Relaxed structures: I-42m Cu2HgSiTe4(001) on P4mm BaTiO3(100)

2 cells of Cu2HgSiTe4(001) on 5 of BaTiO3(100), with [110] along [02-1]; the film is strained by +4.3% and +2.7% in the plane and −4.9% along its normal. The learned potential PET-MAD placed the film on the substrate, for up to three pairs of terminations. DFT then relaxed up to 6 Å on each side of the interface, with the rest of the substrate held and the rest of the film rigid, and the same atoms of each slab alone.

The interface (25 Ba, 16 Cu, 8 Hg, 75 O, 8 Si, 32 Te and 25 Ti atoms), relaxed in r2SCAN+rVV10:
189
Lattice="-7.9523 4.0379 0 -3.9762 -8.0758 0 0 0 56" pbc="T T F"
O -3.88 -6.147 7.489
O -9.894 -4.188 7.511
O -5.917 -4.189 7.511
O -7.856 -2.109 7.489
O -3.88 -2.109 7.489
O -9.893 -0.151 7.511
O -5.917 -0.151 7.511
O -1.941 -0.151 7.511
O -7.856 1.929 7.489
O -3.88 1.929 7.489
Ti -6.04 -5.98 7.622
Ti -10.016 -1.942 7.622
Ti -6.04 -1.942 7.622
Ti -2.064 -1.942 7.622
Ti -6.04 2.096 7.622
Ba -7.971 -4.029 9.422
Ba -3.995 -4.029 9.422
Ba -7.971 0.009 9.422
Ba -3.995 0.009 9.422
Ba -0.019 0.009 9.422
O -5.942 -6.109 9.502
O -9.918 -2.072 9.502
O -5.942 -2.072 9.502
O -1.966 -2.072 9.502
O -5.942 1.966 9.502
O -3.928 -6.114 11.489
Ti -6.033 -5.975 11.507
O -9.921 -4.141 11.492
O -5.945 -4.141 11.492
O -7.904 -2.076 11.489
O -3.928 -2.076 11.489
Ti -10.009 -1.937 11.507
Ti -6.033 -1.937 11.507
Ti -2.057 -1.937 11.507
O -9.921 -0.103 11.492
O -5.945 -0.103 11.492
O -1.969 -0.103 11.492
O -7.904 1.962 11.489
O -3.928 1.962 11.489
Ti -6.033 2.101 11.507
Ba -3.976 -8.063 13.475
O -5.964 -6.101 13.475
Ba -7.952 -4.025 13.475
Ba -3.976 -4.025 13.475
O -9.94 -2.064 13.475
O -5.964 -2.063 13.475
O -1.988 -2.063 13.475
Ba -7.952 0.013 13.475
Ba -3.976 0.013 13.475
O -5.964 1.974 13.475
O -3.976 -6.101 15.463
Ti -5.964 -5.989 15.463
O -9.94 -4.123 15.463
O -5.964 -4.123 15.463
O -7.952 -2.064 15.463
O -3.976 -2.063 15.463
Ti -9.94 -1.951 15.463
Ti -5.964 -1.951 15.463
Ti -1.988 -1.951 15.463
O -9.94 -0.085 15.463
O -5.964 -0.085 15.463
O -1.988 -0.085 15.463
O -7.952 1.974 15.463
O -3.976 1.974 15.463
Ti -5.964 2.087 15.463
Ba -3.976 -8.063 17.451
O -5.964 -6.101 17.451
Ba -7.952 -4.025 17.451
Ba -3.976 -4.025 17.451
O -9.94 -2.064 17.451
O -5.964 -2.063 17.451
O -1.988 -2.063 17.451
Ba -7.952 0.013 17.451
Ba -3.976 0.013 17.451
O -5.964 1.974 17.451
O -3.976 -6.101 19.439
Ti -5.964 -5.989 19.439
O -9.94 -4.123 19.439
O -5.964 -4.123 19.439
O -7.952 -2.064 19.439
O -3.976 -2.063 19.439
Ti -9.94 -1.951 19.439
Ti -5.964 -1.951 19.439
Ti -1.988 -1.951 19.439
O -9.94 -0.085 19.439
O -5.964 -0.085 19.439
O -1.988 -0.085 19.439
O -7.952 1.974 19.439
O -3.976 1.974 19.439
Ti -5.964 2.087 19.439
Ba -7.97 -4.011 21.406
Ba -3.959 -4.01 21.411
O -9.955 -2.062 21.398
O -5.959 -2.079 21.404
O -1.991 -2.051 21.402
Ba -7.955 0.013 21.407
Ba -3.988 -0.007 21.409
O -5.95 1.967 21.396
Ba -7.939 4.032 21.408
O -5.964 -6.095 21.465
Ti -5.967 -6.013 23.377
O -9.936 -4.11 23.422
O -3.974 -2.055 23.439
O -7.954 -2.05 23.41
O -9.946 -0.055 23.435
O -5.963 -0.075 23.432
O -7.95 1.978 23.414
O -3.996 -6.097 23.462
O -5.966 -4.136 23.463
Ti -5.97 -1.96 23.464
Ti -1.989 -1.963 23.477
Ti -9.937 -1.949 23.466
O -1.986 -0.045 23.469
O -3.951 1.969 23.46
Ti -5.973 2.064 23.461
Ba -11.896 -4.041 25.318
Ba -7.975 -4.006 25.307
O -9.924 -2.057 25.317
O -5.981 -2.082 25.333
O -1.968 -2.056 25.338
Ba -4.001 0.002 25.347
O -5.979 1.959 25.313
Ba -3.965 -4.018 25.359
Ba -7.951 0.017 25.374
O -5.964 -6.089 25.53
Cu -6.027 -6.105 27.399
Te -5.826 -0.885 28.545
Te -8.187 -5.417 28.589
Te -2.094 -3.418 28.65
Te -3.977 -6.916 28.685
Cu -8.181 -0.974 29.508
Hg -6.928 -3.299 29.977
Hg -1.099 -1.084 30.122
Si -3.132 -5.105 30.223
Si -5.033 0.875 30.2
Te -9.229 -1.989 31.72
Te -6.863 1.845 31.717
Te -4.938 -4.173 31.768
Te -3.211 -0.007 31.754
Cu -6.043 -6.138 33.002
Cu -10.02 -4.12 32.996
Cu -4.055 -2.101 32.996
Cu -8.031 -0.081 33.002
Te -4.139 -7.325 34.272
Te -7.947 -4.954 34.271
Te -1.983 -2.935 34.271
Te -6.127 -1.269 34.272
Hg -3.061 -5.13 35.807
Si -7.037 -3.112 35.8
Si -1.073 -1.093 35.8
Hg -5.049 0.926 35.807
Te -8.851 -2.19 37.35
Te -2.887 -0.171 37.35
Te -5.224 -4.03 37.35
Te -7.212 2.026 37.35
Cu -6.043 -6.139 38.601
Cu -10.019 -4.119 38.608
Cu -4.055 -2.1 38.608
Cu -8.031 -0.082 38.601
Te -3.971 -6.973 39.877
Te -8.115 -5.307 39.878
Te -2.151 -3.288 39.878
Te -5.959 -0.916 39.877
Si -3.061 -5.131 41.405
Hg -7.037 -3.111 41.413
Hg -1.073 -1.092 41.413
Si -5.049 0.926 41.405
Te -4.875 -4.208 42.955
Te -9.2 -2.012 42.955
Te -3.236 0.007 42.955
Te -6.863 1.848 42.955
Cu -6.043 -6.138 44.213
Cu -10.02 -4.12 44.206
Cu -4.055 -2.101 44.206
Cu -8.031 -0.081 44.213
Te -4.128 -7.316 45.477
Te -7.964 -4.968 45.486
Te -2 -2.949 45.486
Te -6.116 -1.259 45.477
Si -7.037 -3.112 46.976
Si -1.072 -1.093 46.976
Hg -3.067 -5.151 47.142
Hg -5.055 0.906 47.142
Cu -10.029 -4.084 48.578
Te -5.356 -4.129 48.594
Te -8.694 -2.05 48.595
Cu -4.064 -2.065 48.578
Te -2.73 -0.031 48.595
Te -7.344 1.928 48.594

The strained slab of I-42m Cu2HgSiTe4(001) alone (16 Cu, 8 Hg, 8 Si and 32 Te atoms), relaxed in r2SCAN+rVV10:
64
Lattice="-7.9523 4.0379 0 -3.9762 -8.0758 0 0 0 33.6" pbc="T T F"
Cu -6.082 -6.07 6.784
Te -8.364 -5.277 6.789
Te -5.85 -0.826 6.764
Te -3.837 -6.971 6.86
Te -2.049 -3.433 6.862
Cu -8.148 -0.919 7.836
Hg -6.886 -3.233 8.2
Hg -1.127 -1.119 8.334
Si -3.095 -5.098 8.43
Si -5.069 0.92 8.405
Te -4.923 -4.173 9.984
Te -9.238 -1.975 9.979
Te -3.228 0.028 9.96
Te -6.876 1.862 9.963
Cu -6.05 -6.122 11.226
Cu -10.026 -4.104 11.219
Cu -4.062 -2.085 11.219
Cu -8.038 -0.065 11.226
Te -4.145 -7.309 12.496
Te -7.954 -4.938 12.495
Te -1.99 -2.919 12.495
Te -6.134 -1.252 12.496
Hg -3.068 -5.114 14.031
Si -7.044 -3.095 14.023
Si -1.08 -1.077 14.023
Hg -5.056 0.943 14.031
Te -5.23 -4.014 15.574
Te -8.858 -2.173 15.574
Te -2.894 -0.154 15.574
Te -7.218 2.043 15.574
Cu -6.05 -6.123 16.825
Cu -10.026 -4.103 16.831
Cu -4.061 -2.084 16.831
Cu -8.038 -0.066 16.825
Te -3.978 -6.957 18.1
Te -8.121 -5.29 18.101
Te -2.157 -3.271 18.101
Te -5.966 -0.9 18.1
Si -3.068 -5.114 19.628
Hg -7.044 -3.095 19.636
Hg -1.08 -1.076 19.636
Si -5.056 0.942 19.628
Te -4.882 -4.192 21.179
Te -9.207 -1.995 21.179
Te -3.242 0.024 21.179
Te -6.87 1.865 21.179
Cu -6.05 -6.122 22.436
Cu -10.026 -4.104 22.43
Cu -4.062 -2.085 22.43
Cu -8.038 -0.065 22.436
Te -4.135 -7.3 23.701
Te -7.971 -4.952 23.71
Te -2.007 -2.933 23.71
Te -6.123 -1.243 23.701
Si -7.043 -3.096 25.2
Si -1.079 -1.077 25.2
Hg -3.074 -5.134 25.365
Hg -5.062 0.922 25.365
Cu -10.036 -4.068 26.802
Te -5.363 -4.113 26.817
Te -8.701 -2.034 26.818
Cu -4.071 -2.049 26.802
Te -2.737 -0.015 26.818
Te -7.351 1.944 26.817

The interface (25 Ba, 16 Cu, 8 Hg, 75 O, 8 Si, 32 Te and 25 Ti atoms), relaxed in r2SCAN+rVV10:
189
Lattice="-7.9523 4.0379 0 -3.9762 -8.0758 0 0 0 53.76" pbc="T T F"
Ba -3.967 -8.055 6.596
O -5.971 -6.108 6.551
Ba -7.943 -4.018 6.596
Ba -3.967 -4.018 6.596
O -9.947 -2.07 6.551
O -5.971 -2.07 6.551
O -1.995 -2.07 6.551
Ba -7.943 0.02 6.596
Ba -3.966 0.02 6.596
O -5.971 1.968 6.551
Ti -5.949 -6.001 8.444
Ti -9.925 -1.964 8.444
Ti -5.949 -1.964 8.444
Ti -1.972 -1.964 8.444
Ti -5.949 2.074 8.444
O -3.985 -6.096 8.462
O -9.943 -4.107 8.454
O -5.966 -4.107 8.454
O -7.961 -2.058 8.462
O -3.985 -2.058 8.462
O -9.943 -0.069 8.454
O -5.966 -0.069 8.454
O -1.99 -0.069 8.454
O -7.961 1.98 8.462
O -3.985 1.98 8.462
Ba -3.973 -8.062 10.501
O -5.966 -6.103 10.491
Ba -7.949 -4.024 10.501
Ba -3.973 -4.024 10.501
O -9.943 -2.065 10.491
O -5.966 -2.065 10.491
O -1.99 -2.065 10.491
Ba -7.949 0.014 10.501
Ba -3.973 0.014 10.501
O -5.966 1.973 10.491
O -3.976 -6.101 12.462
Ti -5.964 -5.989 12.462
O -9.94 -4.123 12.462
O -5.964 -4.123 12.462
O -7.952 -2.064 12.462
O -3.976 -2.063 12.462
Ti -9.94 -1.951 12.462
Ti -5.964 -1.951 12.462
Ti -1.988 -1.951 12.462
O -9.94 -0.085 12.462
O -5.964 -0.085 12.462
O -1.988 -0.085 12.462
O -7.952 1.974 12.462
O -3.976 1.974 12.462
Ti -5.964 2.087 12.462
Ba -3.976 -8.063 14.45
O -5.964 -6.101 14.45
Ba -7.952 -4.025 14.45
Ba -3.976 -4.025 14.45
O -9.94 -2.064 14.45
O -5.964 -2.063 14.45
O -1.988 -2.063 14.45
Ba -7.952 0.013 14.45
Ba -3.976 0.013 14.45
O -5.964 1.974 14.45
O -3.976 -6.101 16.438
Ti -5.964 -5.989 16.438
O -9.94 -4.123 16.438
O -5.964 -4.123 16.438
O -7.952 -2.064 16.438
O -3.976 -2.063 16.438
Ti -9.94 -1.951 16.438
Ti -5.964 -1.951 16.438
Ti -1.988 -1.951 16.438
O -9.94 -0.085 16.438
O -5.964 -0.085 16.438
O -1.988 -0.085 16.438
O -7.952 1.974 16.438
O -3.976 1.974 16.438
Ti -5.964 2.087 16.438
Ba -3.976 -8.063 18.426
O -5.964 -6.101 18.426
Ba -7.952 -4.025 18.426
Ba -3.976 -4.025 18.426
O -9.94 -2.064 18.426
O -5.964 -2.063 18.426
O -1.988 -2.063 18.426
Ba -7.952 0.013 18.426
Ba -3.976 0.013 18.426
O -5.964 1.974 18.426
O -3.927 -6.11 20.41
Ti -6.028 -5.975 20.419
O -9.923 -4.131 20.412
O -5.944 -4.131 20.415
O -7.909 -2.074 20.412
O -3.939 -2.072 20.41
Ti -10 -1.941 20.37
Ti -6.025 -1.938 20.4
Ti -2.057 -1.939 20.384
O -9.924 -0.101 20.402
O -5.951 -0.098 20.416
O -1.977 -0.1 20.406
O -7.914 1.968 20.408
O -3.937 1.97 20.413
Ti -6.026 2.102 20.411
O -5.945 -6.111 22.402
O -9.908 -2.061 22.392
O -5.943 -2.067 22.418
O -1.971 -2.088 22.387
Ba -0.038 0.002 22.427
O -5.953 1.977 22.41
Ba -7.942 -4.057 22.475
Ba -3.992 -4.026 22.469
Ba -7.972 0.005 22.467
Ba -4.004 0.04 22.481
Ti -10.005 -2.045 24.233
O -3.892 -6.144 24.339
O -9.924 -4.115 24.333
Ti -6.035 -1.905 24.305
Ti -2.069 -1.917 24.253
O -1.96 -0.145 24.345
Ti -6.097 2.126 24.334
Ti -5.951 -5.966 24.358
O -5.907 -4.197 24.396
O -7.875 -2.127 24.369
O -3.909 -2.073 24.351
O -9.899 -0.167 24.431
O -5.948 -0.112 24.37
O -7.912 1.952 24.362
O -3.917 1.956 24.411
Cu -3.988 1.959 26.342
Cu -9.92 -0.019 26.396
Te -4.163 -3.176 27.221
Te -5.737 -6.856 27.293
Te -7.725 -0.849 27.275
Te -6.126 2.798 27.347
Si -4.944 -4.99 28.845
Hg -8.884 -2.968 28.791
Hg -3.027 -1.071 28.765
Si -6.952 0.954 28.89
Te -3.129 -5.967 30.371
Te -6.779 -4.119 30.399
Te -5.102 0.081 30.414
Te -8.782 1.946 30.377
Cu -11.911 -4.035 31.649
Cu -5.947 -2.016 31.649
Cu -7.934 -6.053 31.655
Cu -9.922 0.004 31.655
Te -9.839 -4.869 32.925
Te -3.875 -2.85 32.925
Te -8.018 -1.183 32.925
Te -2.054 0.836 32.925
Hg -4.953 -5.045 34.46
Si -8.929 -3.026 34.453
Si -2.965 -1.008 34.453
Hg -6.941 1.012 34.46
Te -7.115 -3.945 36.003
Te -10.743 -2.104 36.003
Te -1.151 -1.926 36.003
Te -4.778 -0.085 36.003
Cu -7.935 -6.054 37.254
Cu -11.91 -4.034 37.261
Cu -5.946 -2.015 37.261
Cu -9.923 0.003 37.254
Te -5.863 -6.888 38.53
Te -4.042 -3.202 38.531
Te -7.851 -0.831 38.53
Te -6.03 2.855 38.531
Si -4.953 -5.045 40.058
Hg -8.929 -3.026 40.066
Hg -2.965 -1.007 40.066
Si -6.941 1.011 40.058
Te -3.139 -5.964 41.608
Te -6.766 -4.123 41.608
Te -5.127 0.093 41.608
Te -8.755 1.934 41.608
Cu -7.934 -6.053 42.866
Cu -11.911 -4.035 42.859
Cu -5.947 -2.016 42.859
Cu -9.922 0.004 42.866
Te -9.856 -4.883 44.139
Te -3.891 -2.864 44.139
Te -8.007 -1.174 44.13
Te -2.043 0.845 44.13
Si -8.928 -3.027 45.629
Si -2.964 -1.008 45.629
Hg -4.958 -5.065 45.795
Hg -6.946 0.992 45.795
Cu -3.968 -8.036 47.231
Te -7.247 -4.044 47.247
Te -10.586 -1.965 47.248
Cu -5.956 -1.979 47.231
Te -1.283 -2.025 47.247
Te -4.621 0.054 47.248
